Relaxed structures from a DFT study of Mg in place of Al paired with O in place of N at the 180° domain wall on (10-10) in wurtzite AlN

They can include metastable forms and reference structures, such as a clean host or a free molecule. Learned potentials proposed many of the starting structures, and made any amorphous part.

The defect with the wall at one place (Al107MgN107O), relaxed in r2SCAN+rVV10:
216
Lattice="9.9454 0 0 0 9.3111 0 -0.0006 1.5534 24.2525" pbc="T T T"
N 2.726 2.242 0.941
Al 4.646 2.242 0.944
N 7.699 2.242 0.941
Al 9.618 2.242 0.943
N 2.726 5.346 0.941
Al 4.646 5.346 0.944
N 7.699 5.346 0.941
Al 9.618 5.346 0.943
N 2.726 8.449 0.942
Al 4.646 8.449 0.945
N 7.698 8.449 0.942
Al 9.618 8.449 0.944
N 0.256 0.69 1.813
Al 2.143 0.69 1.8
N 5.228 0.69 1.815
Al 7.116 0.69 1.8
N 0.256 3.794 1.814
Al 2.143 3.794 1.799
N 5.228 3.794 1.815
Al 7.116 3.794 1.801
N 0.256 6.897 1.814
Al 2.143 6.897 1.8
N 5.228 6.897 1.815
Al 7.116 6.897 1.8
N 2.732 0.691 3.601
Al 4.627 0.691 3.605
N 7.705 0.691 3.602
Al 9.599 0.691 3.602
N 2.733 3.794 3.601
Al 4.628 3.794 3.604
N 7.705 3.794 3.603
Al 9.599 3.794 3.602
N 2.732 6.897 3.602
Al 4.627 6.897 3.605
N 7.705 6.897 3.602
Al 9.599 6.897 3.602
N 0.245 2.243 4.496
Al 2.145 2.243 4.49
N 5.218 2.242 4.498
Al 7.116 2.242 4.494
N 0.245 5.345 4.496
Al 2.145 5.345 4.49
N 5.218 5.346 4.498
Al 7.116 5.346 4.494
N 0.246 8.45 4.493
Al 2.145 8.45 4.489
N 5.216 8.45 4.498
Al 7.114 8.45 4.49
N 2.729 2.244 6.286
Al 4.628 2.245 6.288
N 7.702 2.241 6.291
Al 9.598 2.248 6.282
N 2.729 5.344 6.286
Al 4.628 5.344 6.288
N 7.702 5.347 6.291
Al 9.598 5.34 6.282
N 2.729 8.45 6.286
Al 4.628 8.45 6.288
N 7.7 8.45 6.286
Al 9.594 8.45 6.274
N 0.242 0.688 7.173
Al 2.141 0.693 7.171
N 5.213 0.692 7.185
Al 7.11 0.688 7.182
N 0.241 3.794 7.186
Al 2.141 3.794 7.184
N 5.214 3.794 7.185
Al 7.112 3.794 7.187
N 0.242 6.9 7.173
Al 2.141 6.895 7.171
N 5.213 6.896 7.185
Al 7.11 6.9 7.182
Al 9.592 0.725 8.941
Al 9.592 6.863 8.941
N 2.71 0.695 8.969
Al 4.617 0.699 8.975
N 7.714 0.675 8.978
N 2.725 3.794 8.974
Al 4.628 3.794 8.982
N 7.703 3.794 8.977
Al 9.599 3.794 8.984
N 2.71 6.893 8.969
Al 4.617 6.89 8.975
N 7.714 6.913 8.978
O 0.301 8.45 9.719
N 0.239 2.227 9.872
Al 2.138 2.248 9.88
N 5.216 2.239 9.869
Al 7.112 2.24 9.877
Al 2.138 5.34 9.88
N 5.216 5.349 9.869
Al 7.112 5.348 9.877
N 0.239 5.361 9.872
Al 2.203 8.45 9.857
N 5.17 8.45 9.857
Al 7.066 8.45 9.881
N 7.593 8.45 11.643
Al 4.624 2.247 11.681
N 7.699 2.243 11.66
Al 9.59 2.246 11.698
N 2.746 2.252 11.654
N 2.746 5.336 11.654
Al 4.624 5.341 11.681
N 7.699 5.346 11.661
Al 9.59 5.343 11.698
N 2.703 8.45 11.651
Al 4.619 8.45 11.686
Mg 9.6 8.45 11.716
N 0.228 3.794 12.534
Al 2.145 3.794 12.533
N 5.211 3.794 12.542
Al 7.127 3.794 12.537
Al 2.148 6.877 12.548
N 5.177 6.892 12.549
Al 7.108 6.905 12.53
Al 2.148 10.022 12.548
N 5.177 10.008 12.549
Al 7.108 9.995 12.53
N 0.276 6.797 12.584
N 0.276 10.102 12.584
Al 0.33 3.795 14.418
N 2.253 3.795 14.41
Al 5.313 3.795 14.423
N 7.233 3.795 14.413
Al 0.35 6.885 14.426
N 2.28 6.901 14.429
Al 5.3 6.896 14.426
N 7.22 6.896 14.41
Al 0.35 10.015 14.425
N 2.28 9.999 14.429
Al 5.3 10.004 14.426
N 7.22 10.004 14.409
Al 2.841 2.246 15.282
N 4.729 2.249 15.295
Al 7.814 2.24 15.277
N 9.7 2.249 15.305
Al 2.841 5.343 15.282
N 4.729 5.34 15.295
Al 7.814 5.349 15.277
N 9.7 5.341 15.305
Al 2.848 8.45 15.289
N 4.734 8.45 15.298
Al 7.814 8.45 15.267
N 9.704 8.45 15.286
Al 0.354 2.246 17.088
N 2.25 2.245 17.083
Al 5.328 2.244 17.085
N 7.222 2.243 17.078
Al 0.354 5.344 17.089
N 2.25 5.344 17.083
Al 5.327 5.346 17.085
N 7.222 5.346 17.078
Al 0.353 8.45 17.079
N 2.249 8.45 17.086
Al 5.332 8.45 17.085
N 7.226 8.45 17.075
Al 2.838 3.795 17.974
N 4.736 3.795 17.979
Al 7.81 3.795 17.969
N 9.708 3.795 17.983
Al 2.837 6.898 17.971
N 4.736 6.898 17.976
Al 7.812 6.899 17.967
N 9.709 6.899 17.976
Al 2.837 10.003 17.971
N 4.736 10.002 17.976
Al 7.812 10.002 17.967
N 9.709 10.002 17.976
Al 0.351 3.795 19.77
N 2.25 3.795 19.77
Al 5.324 3.795 19.768
N 7.222 3.795 19.767
Al 0.351 6.899 19.766
N 2.25 6.898 19.768
Al 5.324 6.898 19.766
N 7.222 6.899 19.765
Al 0.351 10.002 19.766
N 2.25 10.003 19.768
Al 5.324 10.002 19.766
N 7.222 10.002 19.765
Al 2.841 2.243 20.654
N 4.736 2.243 20.663
Al 7.814 2.243 20.652
N 9.709 2.242 20.663
Al 2.841 5.347 20.654
N 4.736 5.347 20.663
Al 7.814 5.347 20.652
N 9.709 5.348 20.663
Al 2.841 8.45 20.652
N 4.736 8.45 20.662
Al 7.814 8.45 20.651
N 9.709 8.45 20.662
N 7.215 2.243 22.449
N 7.215 5.347 22.449
N 2.242 8.451 22.449
N 7.215 8.451 22.448
Al 0.354 2.243 22.457
N 2.242 2.243 22.45
Al 5.327 2.243 22.457
Al 0.354 5.347 22.457
N 2.242 5.347 22.45
Al 5.327 5.347 22.457
Al 0.354 8.451 22.457
Al 5.327 8.451 22.456
Al 2.826 3.795 23.313
N 4.746 3.795 23.323
Al 7.798 3.795 23.313
N 9.718 3.795 23.322
Al 2.826 6.899 23.313
N 4.746 6.899 23.323
Al 7.798 6.899 23.313
N 9.718 6.899 23.322
Al 2.825 10.002 23.313
N 4.745 10.002 23.323
Al 7.798 10.002 23.313
N 9.718 10.002 23.323

The defect with the wall at one place (Al107MgN107O), relaxed in r2SCAN+rVV10:
216
Lattice="9.9454 0 0 0 9.3111 0 -0.0006 1.5534 24.2525" pbc="T T T"
N 2.726 2.242 0.941
Al 4.646 2.242 0.944
N 7.699 2.242 0.942
Al 9.618 2.242 0.944
N 2.726 5.346 0.941
Al 4.646 5.346 0.944
N 7.699 5.346 0.942
Al 9.618 5.346 0.944
N 2.726 8.449 0.941
Al 4.646 8.449 0.944
N 7.699 8.449 0.942
Al 9.618 8.449 0.944
N 0.256 0.69 1.814
Al 2.144 0.69 1.799
N 5.228 0.69 1.815
Al 7.116 0.69 1.8
N 0.256 3.794 1.814
Al 2.144 3.794 1.799
N 5.229 3.794 1.814
Al 7.116 3.794 1.801
N 0.256 6.897 1.814
Al 2.144 6.897 1.8
N 5.228 6.897 1.815
Al 7.116 6.897 1.801
N 2.733 0.691 3.601
Al 4.628 0.691 3.605
N 7.706 0.691 3.603
Al 9.6 0.691 3.602
N 2.734 3.794 3.6
Al 4.629 3.794 3.604
N 7.706 3.794 3.604
Al 9.6 3.794 3.602
N 2.733 6.897 3.602
Al 4.628 6.897 3.605
N 7.706 6.897 3.603
Al 9.6 6.897 3.602
N 0.246 2.243 4.496
Al 2.146 2.243 4.49
N 5.219 2.242 4.497
Al 7.117 2.242 4.494
N 0.246 5.345 4.496
Al 2.146 5.345 4.49
N 5.219 5.346 4.497
Al 7.117 5.346 4.494
N 0.247 8.45 4.493
Al 2.146 8.45 4.489
N 5.218 8.45 4.498
Al 7.115 8.45 4.49
N 2.731 2.244 6.286
Al 4.63 2.245 6.287
N 7.703 2.241 6.292
Al 9.599 2.248 6.282
N 2.731 5.344 6.286
Al 4.63 5.343 6.287
N 7.704 5.347 6.292
Al 9.599 5.34 6.282
N 2.73 8.45 6.287
Al 4.63 8.45 6.288
N 7.702 8.45 6.286
Al 9.596 8.45 6.274
N 0.244 0.688 7.173
Al 2.143 0.693 7.172
N 5.215 0.692 7.184
Al 7.113 0.688 7.183
N 0.243 3.794 7.188
Al 2.143 3.794 7.185
N 5.216 3.794 7.185
Al 7.114 3.794 7.188
N 0.244 6.9 7.173
Al 2.143 6.895 7.172
N 5.215 6.896 7.184
Al 7.113 6.9 7.183
Al 9.594 0.726 8.939
Al 9.594 6.862 8.939
N 2.713 0.695 8.969
Al 4.619 0.699 8.973
N 7.717 0.675 8.979
N 2.728 3.794 8.974
Al 4.63 3.794 8.981
N 7.706 3.794 8.978
Al 9.601 3.794 8.985
N 2.713 6.893 8.969
Al 4.619 6.889 8.973
N 7.717 6.913 8.979
O 0.304 8.45 9.717
N 0.243 2.227 9.875
Al 2.144 2.248 9.885
N 5.219 2.239 9.868
Al 7.117 2.24 9.883
Al 2.144 5.34 9.885
N 5.219 5.349 9.868
Al 7.117 5.348 9.883
N 0.243 5.362 9.875
Al 2.21 8.45 9.861
N 5.172 8.45 9.855
Al 7.069 8.45 9.886
N 7.585 8.45 11.648
Al 4.631 2.246 11.675
N 7.696 2.243 11.665
Al 9.599 2.245 11.696
N 2.742 2.251 11.659
N 2.742 5.337 11.659
Al 4.631 5.342 11.675
N 7.696 5.345 11.665
Al 9.599 5.343 11.695
N 2.699 8.45 11.656
Al 4.63 8.45 11.679
Mg 9.61 8.45 11.699
N 0.242 3.794 12.562
Al 2.134 3.794 12.561
N 5.22 3.794 12.566
Al 7.113 3.794 12.564
N 0.285 6.798 12.615
Al 2.134 6.877 12.575
N 5.194 6.891 12.569
Al 7.098 6.906 12.557
Al 2.134 10.022 12.575
N 5.194 10.009 12.569
Al 7.098 9.994 12.557
N 0.285 10.101 12.615
N 7.71 6.896 14.35
N 7.71 10.004 14.35
N 2.735 3.795 14.354
Al 4.625 3.795 14.367
N 7.714 3.794 14.353
Al 9.604 3.794 14.37
N 2.746 6.898 14.366
Al 4.626 6.896 14.374
Al 9.606 6.885 14.364
N 2.746 10.002 14.366
Al 4.626 10.003 14.374
Al 9.606 10.015 14.364
Al 2.148 2.242 15.228
N 5.212 2.246 15.231
Al 7.133 2.242 15.222
Al 2.148 5.347 15.228
N 5.212 5.343 15.231
Al 7.133 5.347 15.222
N 0.231 8.45 15.231
Al 2.15 8.45 15.223
N 5.216 8.45 15.229
Al 7.137 8.45 15.219
N 0.23 2.251 15.253
N 0.23 5.338 15.253
Al 0.336 2.246 17.119
N 2.258 2.244 17.108
Al 5.31 2.244 17.107
N 7.23 2.243 17.103
Al 0.336 5.343 17.119
N 2.258 5.346 17.108
Al 5.31 5.346 17.108
N 7.23 5.346 17.104
Al 0.333 8.45 17.106
N 2.254 8.45 17.105
Al 5.313 8.45 17.105
N 7.233 8.45 17.102
Al 2.84 3.795 17.966
N 4.728 3.795 17.979
Al 7.812 3.795 17.965
N 9.698 3.795 17.991
Al 2.839 6.899 17.963
N 4.728 6.899 17.976
Al 7.813 6.898 17.963
N 9.699 6.899 17.982
Al 2.839 10.001 17.963
N 4.728 10.001 17.976
Al 7.813 10.002 17.963
N 9.699 10.001 17.982
Al 0.352 3.795 19.777
N 2.249 3.795 19.769
Al 5.325 3.795 19.771
N 7.22 3.795 19.767
Al 0.352 6.899 19.772
N 2.249 6.899 19.766
Al 5.324 6.899 19.769
N 7.221 6.899 19.765
Al 0.352 10.001 19.772
N 2.249 10.002 19.766
Al 5.324 10.002 19.769
N 7.221 10.002 19.765
Al 2.839 2.243 20.651
N 4.735 2.243 20.661
Al 7.811 2.243 20.651
N 9.707 2.242 20.665
Al 2.839 5.347 20.651
N 4.735 5.347 20.661
Al 7.811 5.347 20.651
N 9.707 5.348 20.665
Al 2.839 8.45 20.651
N 4.735 8.45 20.661
Al 7.811 8.45 20.65
N 9.707 8.45 20.664
N 2.242 2.243 22.45
N 7.214 2.243 22.449
N 2.242 5.347 22.45
N 7.214 5.347 22.449
N 2.242 8.451 22.449
N 7.214 8.451 22.449
Al 0.354 2.243 22.459
Al 5.327 2.243 22.457
Al 0.354 5.348 22.459
Al 5.327 5.347 22.457
Al 0.354 8.451 22.458
Al 5.327 8.451 22.456
Al 2.825 3.795 23.312
N 4.745 3.795 23.322
Al 7.797 3.795 23.313
N 9.717 3.795 23.323
Al 2.825 6.899 23.312
N 4.745 6.899 23.322
Al 7.797 6.899 23.313
N 9.717 6.899 23.323
Al 2.825 10.002 23.313
N 4.745 10.002 23.322
Al 7.797 10.002 23.313
N 9.717 10.002 23.323
